Relaxed structures: amorphous Ag15Se72Te13

A learned potential made each cell by melting and quenching, and DFT then relaxed it at 0 K.

A cell of the glass, with its volume free (Ag14Se70Te13), relaxed in r2SCAN+rVV10:
97
Lattice="13.9207 0 0 0 13.9207 0 0 0 13.9207" pbc="T T T"
Te 8.513 10.388 0.189
Se 13.751 8.877 0.356
Se 0.534 12.559 0.409
Ag 4.543 5.207 0.593
Se 9.089 2.577 0.692
Ag 10.055 7.749 0.74
Te 6.249 8.848 0.696
Se 5.25 11.524 0.796
Ag 2.691 11.398 1.117
Se 4.399 2.25 1.226
Se 8.385 0.457 1.349
Se 0.909 3.241 1.566
Se 11.759 5.622 1.565
Se 11.873 0.733 1.662
Se 1.227 5.587 1.677
Se 7.307 3.905 1.798
Se 12.704 10.338 1.895
Se 0.163 0.184 2.147
Ag 11.247 3.192 2.395
Se 6.342 12.339 2.725
Ag 10.188 13.05 2.686
Se 3.395 5.816 2.765
Se 8.482 11.082 2.834
Te 3.755 0.383 2.882
Se 8.443 5.532 2.964
Te 2.766 8.609 3.008
Se 11.005 9.048 2.985
Se 1.875 11.195 3.749
Te 12.22 6.656 3.861
Se 13.55 4.272 4.518
Se 2.733 2.154 4.579
Se 7.076 1.425 4.686
Se 11.629 12.121 4.669
Se 5.525 6.452 4.817
Se 10.228 2.756 5.017
Ag 0.639 0.812 5.05
Se 8.633 4.654 5.139
Ag 13.539 10.357 5.15
Se 3.594 12.059 5.06
Te 0.866 7.79 5.169
Te 4.94 8.859 5.206
Se 12.196 0.266 5.643
Se 7.007 11.815 5.82
Ag 10.283 6.549 5.939
Se 5.909 2.776 6.214
Se 12.084 3.642 6.191
Te 8.573 13.811 6.241
Se 3.911 1.612 6.569
Se 9.655 9.016 6.602
Te 3.783 5.593 6.911
Se 13.005 7.096 7.221
Ag 2.777 8.237 7.259
Te 12.03 9.489 7.48
Ag 3.577 11.297 7.667
Se 1.172 10.229 7.823
Te 6.465 8.489 7.923
Se 0.991 13.607 7.934
Se 6.193 11.311 7.952
Se 10.234 12.017 7.986
Se 5.964 5.771 8.255
Se 13.798 1.789 8.429
Se 9.253 3.292 8.544
Se 9.396 5.694 8.482
Ag 7.628 0.666 8.747
Se 2.379 4.716 9.061
Ag 8.845 10.102 9.05
Se 3.033 13.675 9.08
Se 4.391 8.872 9.415
Se 10.546 13.75 9.572
Se 11.338 6.081 9.712
Se 1.236 6.52 10.074
Se 7.664 2.871 10.158
Se 1.227 9.788 10.163
Se 5.974 13.231 10.366
Se 0.719 2.432 10.473
Ag 5.07 6.56 10.715
Te 4.521 2.665 11.067
Se 0.493 11.842 11.086
Ag 5.232 10.767 11.311
Se 7.787 7.394 11.385
Se 7.803 9.788 11.385
Se 11.702 10.288 11.358
Se 2.477 13.017 11.415
Se 9.31 13.005 11.455
Se 10.4 5.659 11.894
Te 11.2 2.031 12.045
Se 13.561 1.076 12.123
Se 5.752 0.73 12.237
Se 5.653 4.528 12.334
Se 1.645 6.414 12.389
Se 3.121 9.975 12.717
Se 12.077 4.327 12.814
Se 12.003 8.417 12.77
Se 11.017 12.087 12.803
Se 3.649 7.634 12.932
Se 7.708 6.732 13.68
Se 2.416 2.45 13.852

A cell of the glass, with its volume free (Ag16Se74Te13), relaxed in r2SCAN+rVV10:
103
Lattice="14.1367 0 0 0 14.1367 0 0 0 14.1367" pbc="T T T"
Se 1.877 5.165 0.394
Te 6.75 9.283 0.392
Se 2.592 8.809 0.457
Se 7.925 5.911 0.614
Se 11.811 1.697 0.913
Se 4.994 11.639 0.852
Se 6.122 2.812 1.125
Se 3.306 13.513 1.122
Se 8.322 3.649 1.185
Se 1.329 12.305 1.516
Se 7.847 13.686 1.483
Se 12.104 13.639 1.668
Se 1.339 2.22 1.877
Se 13.148 5.925 1.949
Te 4.694 8.041 1.894
Se 10.433 8.692 2
Se 8.993 11.831 2.325
Se 10.896 6.302 2.396
Te 12.739 9.733 2.555
Ag 11.99 3.623 2.762
Ag 1.635 8.307 2.99
Se 2.416 5.859 3.334
Se 1.66 10.907 3.382
Se 9.488 1.254 3.497
Se 0.164 2.069 3.845
Se 6.218 5.784 3.797
Ag 4.462 10.065 3.878
Se 7.623 10.991 4.077
Se 7.414 0.6 4.532
Se 6.441 3.453 4.48
Se 8.326 6.544 4.541
Ag 13.393 7.849 4.517
Ag 9.499 9.214 4.475
Se 4.846 12.622 4.629
Se 10.401 2.971 4.735
Se 13.82 4.193 5.099
Ag 12.003 10.573 5.136
Se 11.128 13.162 5.065
Se 2.823 13.588 5.151
Se 4.395 2.821 5.314
Se 2.867 6.101 5.646
Se 5.364 8.393 5.862
Se 0.317 11.157 5.868
Te 1.513 8.59 5.982
Se 11.689 6.684 6.127
Ag 8.624 12.497 6.06
Ag 9.205 4.893 6.286
Ag 7.892 8.028 6.638
Se 1.334 4.433 6.664
Se 7.768 0.902 6.815
Se 11.45 0.277 6.981
Se 13.799 0.689 7.025
Te 10.618 9.012 7.007
Se 2.785 14.032 7.46
Se 6.341 11.423 7.624
Se 4.496 3.126 7.714
Ag 5.48 13.958 7.664
Se 10.786 3.488 7.784
Se 5.638 5.161 7.795
Te 4.419 9.731 7.753
Se 12.939 6.3 8.247
Se 9.764 11.494 8.29
Te 13.877 11.343 8.421
Ag 0.109 8.531 8.635
Se 7.637 4.549 8.902
Te 13.808 2.602 8.999
Se 2.148 12.1 8.966
Te 7.829 8.019 9.355
Ag 11.686 12.985 9.433
Se 3.151 6.807 9.493
Se 11.242 6.606 9.787
Se 10.435 4.267 9.924
Te 7.804 10.784 9.86
Se 7.903 0.351 10.053
Se 5.564 0.475 10.304
Se 2.103 8.738 10.333
Se 1.202 0.891 10.421
Ag 5.482 7.038 10.619
Te 11.179 1.416 10.765
Se 2.326 4.844 10.799
Se 0.013 4.764 10.945
Se 11.648 9.659 10.918
Se 4.919 12.507 11.229
Se 7.061 4.986 11.292
Se 5.128 3.824 11.864
Se 1.172 11.37 11.935
Se 8.966 1.259 12.042
Te 12.858 13.324 11.952
Se 9.704 10.295 12.078
Se 2.22 1.923 12.221
Se 5.854 9.162 12.167
Ag 3.513 10.212 12.282
Se 12.981 8.445 12.411
Ag 2.869 13.483 12.614
Se 5.782 1.911 13.131
Se 11.068 4.445 13.092
Se 2.478 6.888 13.102
Se 9.793 6.334 13.195
Se 0.008 10.127 13.639
Ag 13.544 4.907 13.72
Te 10.981 12.317 13.729
Se 6.518 12.903 13.738
Se 13.969 2.067 14.016

A cell of the glass, with its volume free (Ag14Se70Te13), relaxed in r2SCAN+rVV10:
97
Lattice="13.781 0 0 0 13.781 0 0 0 13.781" pbc="T T T"
Se 4.451 2.224 0.294
Ag 3.594 9.002 0.257
Se 12.469 9.658 0.289
Se 12.807 1.796 0.585
Se 9.365 11.918 0.794
Se 3.186 6.082 0.879
Se 1.416 11.162 0.887
Ag 8.87 5.89 1.029
Se 13.494 7.578 0.951
Se 5.523 5.655 1.615
Se 6.982 9.386 1.58
Te 8.996 0.634 1.746
Se 12.536 3.918 1.836
Ag 1.198 4.816 2.178
Se 9.92 7.889 2.415
Se 0.593 12.754 2.373
Se 2.187 2.289 2.637
Se 8.966 3.591 2.567
Se 4.696 9.231 2.638
Ag 10.859 10.472 2.569
Se 11.174 0.274 3.065
Te 5.07 12.091 3.214
Te 12.087 6.817 3.341
Se 6.062 0.84 3.452
Te 1.826 8.865 3.611
Se 0.298 1.699 4.077
Se 7.227 3.828 4.123
Se 3.513 3.422 4.209
Se 8.631 11.451 4.19
Ag 2.471 12.424 4.157
Ag 11.175 3.653 4.258
Te 7.753 7.303 4.304
Se 1.472 6.465 4.35
Se 12.685 11.014 4.458
Se 10.493 1.174 5.145
Se 4.481 1.496 5.103
Se 5.21 7.16 5.053
Se 10.767 6.018 5.688
Te 7.837 13.325 5.693
Se 1.227 0.412 5.831
Se 13.545 3.724 5.756
Se 2.277 10.123 5.814
Se 5.22 12.036 5.865
Te 8.669 9.308 6.029
Se 12.228 9.435 6.146
Se 8.263 3.792 6.289
Ag 5.781 9.518 6.343
Te 12.438 12.817 6.696
Se 5.103 5.423 6.751
Ag 1.232 6.789 7.009
Se 12.571 5.56 7.196
Se 6.97 2.154 7.388
Se 0.568 9.351 7.406
Ag 0.772 2.31 7.69
Se 10.477 11.362 7.809
Se 10.45 2.122 7.98
Se 9.047 7.52 8.086
Se 3.501 6.358 8.195
Se 8.511 12.603 8.205
Ag 7.238 5.537 8.307
Se 4.052 1.941 8.365
Se 12.286 0.919 8.69
Te 4.358 9.036 8.682
Se 1.623 12.492 8.711
Ag 11.092 4.376 9.057
Se 12.282 8.154 9.27
Se 2.05 0.846 9.467
Ag 8.343 1.948 9.554
Se 1.067 4.164 9.581
Se 5.089 11.649 9.754
Se 8.122 8.782 9.862
Ag 0.451 6.694 9.969
Se 4.7 3.127 10.224
Se 6.038 7.777 10.199
Se 7.973 4.697 10.679
Se 11.473 9.792 10.752
Se 6.042 1.193 10.946
Se 10.047 5.81 10.903
Se 13.074 3.621 10.991
Ag 2.821 11.54 11.004
Se 2.786 7.167 11.144
Te 10.272 13.051 11.16
Se 9.621 1.634 11.776
Te 6.63 11.856 11.751
Se 1.919 9.156 12.102
Se 2.952 5.114 12.584
Se 0.854 12.071 12.578
Se 0.503 2.178 12.668
Se 10.658 8.854 12.741
Se 13.145 6.132 12.823
Se 3.436 0.244 13.202
Te 6.971 1.987 13.196
Se 6.459 8.664 13.236
Te 10.951 4.818 13.271
Se 6.625 6.111 13.412
Se 11.373 12.464 13.377
Se 4.775 12.183 13.741

A cell of the glass, with its volume free (Ag16Se74Te13), relaxed in r2SCAN+rVV10:
103
Lattice="14.1725 0 0 0 14.1725 0 0 0 14.1725" pbc="T T T"
Ag 13.718 11.894 0.032
Te 7.107 1.445 0.174
Ag 1.431 9.668 0.417
Se 9.198 7.082 0.545
Se 2.887 13.862 0.458
Se 10.009 10.785 0.724
Se 5.46 8.045 1.095
Te 2.211 3.438 1.182
Ag 3.985 10.131 1.554
Se 7.456 13.495 1.601
Ag 7.901 9.082 1.704
Se 12.527 4.216 1.94
Se 7.138 4.688 1.921
Se 12.264 8.468 1.958
Se 12.978 0.918 2.226
Te 10.303 12.895 2.243
Se 4.094 2.176 2.284
Se 2.703 12.358 2.292
Se 12.999 12.648 2.333
Ag 5.273 12.466 2.561
Se 0.239 9.206 2.748
Ag 10.749 5.872 2.79
Ag 13.897 6.374 2.847
Se 2.183 5.398 2.858
Se 0.816 1.414 3.317
Te 5.127 4.578 3.348
Se 9.392 2.522 3.433
Se 6.6 10.418 3.529
Se 7.362 1.515 4.04
Se 8.762 6.901 3.989
Se 5.301 7.246 4.049
Se 10.078 10.34 4.329
Se 2.871 9.773 4.656
Te 11.043 1.031 4.786
Se 8.135 11.539 4.939
Se 3.169 7.288 5.051
Te 12.066 4.733 5.261
Te 13.158 10.003 5.334
Se 6.47 3.135 5.52
Se 9.932 8.283 5.519
Se 0.414 1.411 5.635
Se 3.632 0.576 5.695
Se 2.874 4.487 5.71
Ag 8.283 4.968 5.742
Se 13.477 6.803 5.662
Se 5.302 13.128 5.835
Se 12.802 12.507 6.311
Se 1.32 9.767 6.418
Te 1.491 13.381 6.502
Se 6.448 8.716 6.559
Se 9.325 0.867 6.787
Se 10.48 4.461 7.149
Ag 0.98 5.663 7.269
Se 6.87 6.616 7.629
Ag 5.553 2.084 7.841
Ag 4.188 9.157 7.84
Se 12.384 10.628 7.792
Se 6.344 13.755 7.846
Se 3.778 4.064 7.909
Ag 9.51 6.84 7.903
Se 7.644 10.225 7.958
Se 3.187 11.528 8.306
Se 10.657 13.911 8.303
Se 12.928 1.814 8.449
Se 2.373 2.409 8.816
Se 2.653 7.228 8.83
Se 0.273 3.602 8.994
Se 7.97 4.092 9.052
Se 11.397 8.251 9.115
Se 4.453 13.096 9.426
Ag 5.294 7.038 9.719
Se 7 9.449 10.115
Se 1.184 8.544 10.245
Te 12.99 6.677 10.28
Se 7.866 1.282 10.54
Se 6.094 2.927 10.513
Ag 9.152 8.091 10.466
Te 11.58 1.154 10.585
Se 11.233 4.628 10.84
Se 9.002 5.361 10.796
Ag 5.971 11.631 10.95
Se 10.089 11.642 11.156
Se 12.147 12.795 11.219
Se 3.102 3.464 11.661
Se 4.434 1.527 11.907
Te 2.22 6.724 11.88
Se 6.862 14.006 12.029
Se 5.945 6.108 12.127
Se 13.511 10.006 12.444
Se 13.431 1.453 12.552
Te 3.065 10.63 12.573
Se 13.863 3.739 12.718
Se 5.628 8.336 12.899
Se 9.919 8.448 12.93
Se 1.66 12.922 12.866
Se 8.967 12.104 13.145
Te 12.677 7.762 13.31
Ag 8.034 4.915 13.455
Se 5.233 11.516 13.478
Se 3.793 4.745 13.591
Se 9.225 2.513 13.751
Se 11.938 4.543 13.858
Se 0.966 6.986 14.139

A cell of the glass, with its volume free (Ag14Se70Te13), relaxed in r2SCAN+rVV10:
97
Lattice="13.8947 0 0 0 13.8947 0 0 0 13.8947" pbc="T T T"
Se 8.879 2.593 0.138
Se 6.732 5.327 0.321
Se 6.075 13.835 0.369
Se 1.951 0.42 0.629
Se 11.883 7.495 0.773
Se 12.587 3.476 0.894
Te 3.9 12.431 1.003
Se 8.469 10.544 1.097
Se 12.143 1.218 1.439
Se 4.193 7.544 1.472
Se 6.055 1.885 1.704
Se 8.222 6.566 1.655
Se 3.251 5.4 1.856
Ag 0.999 8.001 1.861
Se 13.234 11.223 2.139
Ag 9.364 4.233 2.156
Se 1.629 10.554 2.189
Te 1.913 2.026 2.549
Se 6.695 9.977 2.533
Se 10.699 8.203 2.711
Ag 8.313 1.515 2.845
Se 0.22 5.987 3.234
Se 10.469 0.526 3.734
Te 4.903 4.727 3.723
Se 4.502 12.959 3.661
Se 11.265 4.148 3.907
Ag 7.459 7.902 3.85
Ag 4.348 1.774 3.952
Ag 0.328 0.54 4.112
Ag 6.833 11.893 4.331
Ag 1.939 9.129 4.365
Te 12.136 6.811 4.478
Se 9.551 11.297 4.459
Se 4.378 8.387 4.643
Se 2.641 12.335 5.131
Se 6.826 1.98 5.286
Se 13.447 9.096 5.311
Se 12.816 12.729 5.323
Se 7.508 5.901 5.41
Se 3.205 5.072 5.56
Se 9.26 9.25 5.561
Se 9.951 3.727 5.795
Te 10.063 13.435 6.049
Se 7.296 13.786 6.19
Se 2.954 2.013 6.42
Te 0.16 2.287 6.4
Se 3.817 7.131 6.61
Te 6.186 10.058 6.585
Ag 1.372 8.025 6.85
Se 0.3 11.68 6.915
Se 11.319 2.212 7.01
Se 3.394 13.67 6.959
Se 6.467 3.288 7.393
Se 8.747 6.312 7.365
Se 0.495 4.837 7.491
Se 12.237 5.728 7.632
Ag 12.491 8.429 7.807
Se 3.804 10.235 7.806
Se 10.885 10.39 7.869
Se 7.385 11.435 8.381
Se 0.696 13.289 8.684
Se 5.482 1.812 8.826
Se 7.186 7.38 8.802
Se 12.376 13.72 9.288
Se 0.588 7.986 9.445
Se 9.242 2.429 9.621
Se 3.348 6.127 9.743
Te 8.741 9.507 9.719
Ag 1.558 4.297 9.892
Ag 11.001 5.646 9.892
Se 4.657 9.702 9.904
Se 11.829 11.401 9.907
Te 7.476 0.86 10.326
Te 5.627 5.222 10.385
Se 1.958 1.753 10.573
Se 1.093 9.945 10.588
Se 4.946 11.867 10.768
Se 12.985 3.697 10.919
Se 8.986 4.448 10.934
Ag 13.47 6.234 11.212
Se 11.3 7.998 11.178
Se 9.844 11.612 11.185
Se 4.026 1.41 11.655
Se 7.24 8.878 11.811
Se 3.019 12.152 12.153
Se 4.728 3.565 12.301
Te 2.286 9.183 12.732
Se 13.027 12.659 12.671
Ag 2.52 4.904 12.77
Te 0.547 2.789 12.887
Se 10.395 3.98 12.867
Se 7.243 10.944 13.027
Se 10.012 7.728 13.127
Se 1.055 6.971 13.247
Te 10.961 0.191 13.322
Se 5.219 6.916 13.309
Se 12.584 10.668 13.876

A cell of the glass, with its volume free (Ag16Se74Te13), relaxed in r2SCAN+rVV10:
103
Lattice="14.2126 0 0 0 14.2126 0 0 0 14.2126" pbc="T T T"
Se 0.902 1.615 0.209
Se 2.565 8.46 0.382
Se 12.187 3.377 0.494
Se 8.606 6.11 0.974
Ag 4.367 6.281 1.037
Se 0.323 8.012 1.049
Se 11.145 1.32 1.125
Se 0.773 12.537 1.109
Te 2.93 0.545 1.497
Se 4.263 2.774 1.489
Ag 11.399 5.855 1.487
Se 0.073 3.359 1.64
Se 7.243 12.696 1.632
Se 9.583 12.712 1.663
Se 6.03 7.975 2.432
Te 11.68 8.937 2.412
Ag 3.725 9.443 2.564
Se 0.555 6.541 2.871
Se 9.255 8.89 3.044
Se 0.482 11.22 3.016
Se 4.355 12.085 3.054
Se 12.319 11.411 3.225
Se 2.785 3.408 3.354
Se 3.429 5.662 3.497
Te 6.628 11.074 3.71
Se 6.446 1.568 3.959
Se 11.131 5.792 4.05
Se 7.277 3.673 4.41
Se 6.758 7.182 4.535
Te 12.255 3.585 4.561
Se 0.537 8.201 4.643
Se 13.319 0.268 4.907
Ag 2.455 11.968 4.884
Se 2.661 9.153 5.027
Se 8.18 12.688 5.098
Se 1.368 0.364 5.206
Se 0.409 4.199 5.398
Te 5.295 5.185 5.365
Ag 9.508 8.982 5.617
Ag 11.984 10.652 5.767
Se 5.843 0.657 6.058
Se 5.452 9.976 6.224
Se 9.337 11.406 6.709
Se 4.308 2.352 6.767
Ag 0.061 6.677 6.771
Se 12.457 13.065 6.809
Se 9.96 5.043 6.892
Se 12.316 8.419 7.025
Ag 1.218 2.241 7.238
Ag 12.521 4.322 7.255
Se 9.413 1.808 7.425
Se 2.582 6.148 7.399
Se 2.965 12.679 7.383
Se 9.475 7.287 7.724
Ag 7.557 9.822 7.838
Se 5.067 11.712 7.785
Se 7.113 7.048 8.017
Se 5.55 3.754 8.197
Se 1.099 11.183 8.348
Se 7.959 0.384 8.449
Se 12.894 1.936 8.354
Se 14.031 13.166 8.534
Te 3.12 8.28 8.673
Se 9.309 3.772 8.813
Ag 2.859 4.195 9.076
Se 13.179 5.989 9.15
Te 13.058 9.36 9.373
Se 11.312 11.195 9.548
Se 2.251 1.744 9.766
Se 4.441 0.782 9.947
Se 6.855 6.303 10.196
Se 9.41 13.801 10.236
Se 7.482 10.376 10.437
Se 12.792 2.732 10.544
Se 0.168 4.561 10.536
Ag 5.489 8.455 10.561
Se 5.68 2.604 10.66
Se 9.847 9.861 10.915
Te 4.496 11.003 10.856
Te 1.86 7.832 11.126
Se 3.519 5.795 11.379
Se 10.531 5.741 11.733
Te 7.401 13.121 11.718
Se 1.445 13.386 11.803
Ag 13.664 0.771 12.048
Ag 2.174 2.506 12.251
Se 13.645 9.937 12.506
Se 9.639 3.741 12.55
Ag 3.754 14.169 12.944
Se 11.971 12.589 12.985
Se 11.067 0.557 13.072
Se 5.224 7.855 13.146
Te 1.58 11.136 13.102
Se 5.571 1.9 13.165
Se 4.981 11.794 13.208
Te 12.528 6.499 13.271
Se 7.664 0.865 13.446
Se 3.271 4.621 13.391
Se 8.683 7.819 13.553
Te 9.84 11.27 13.668
Se 7.725 4.412 13.844
Ag 11.316 8.923 13.826
Se 6.817 9.289 14.033
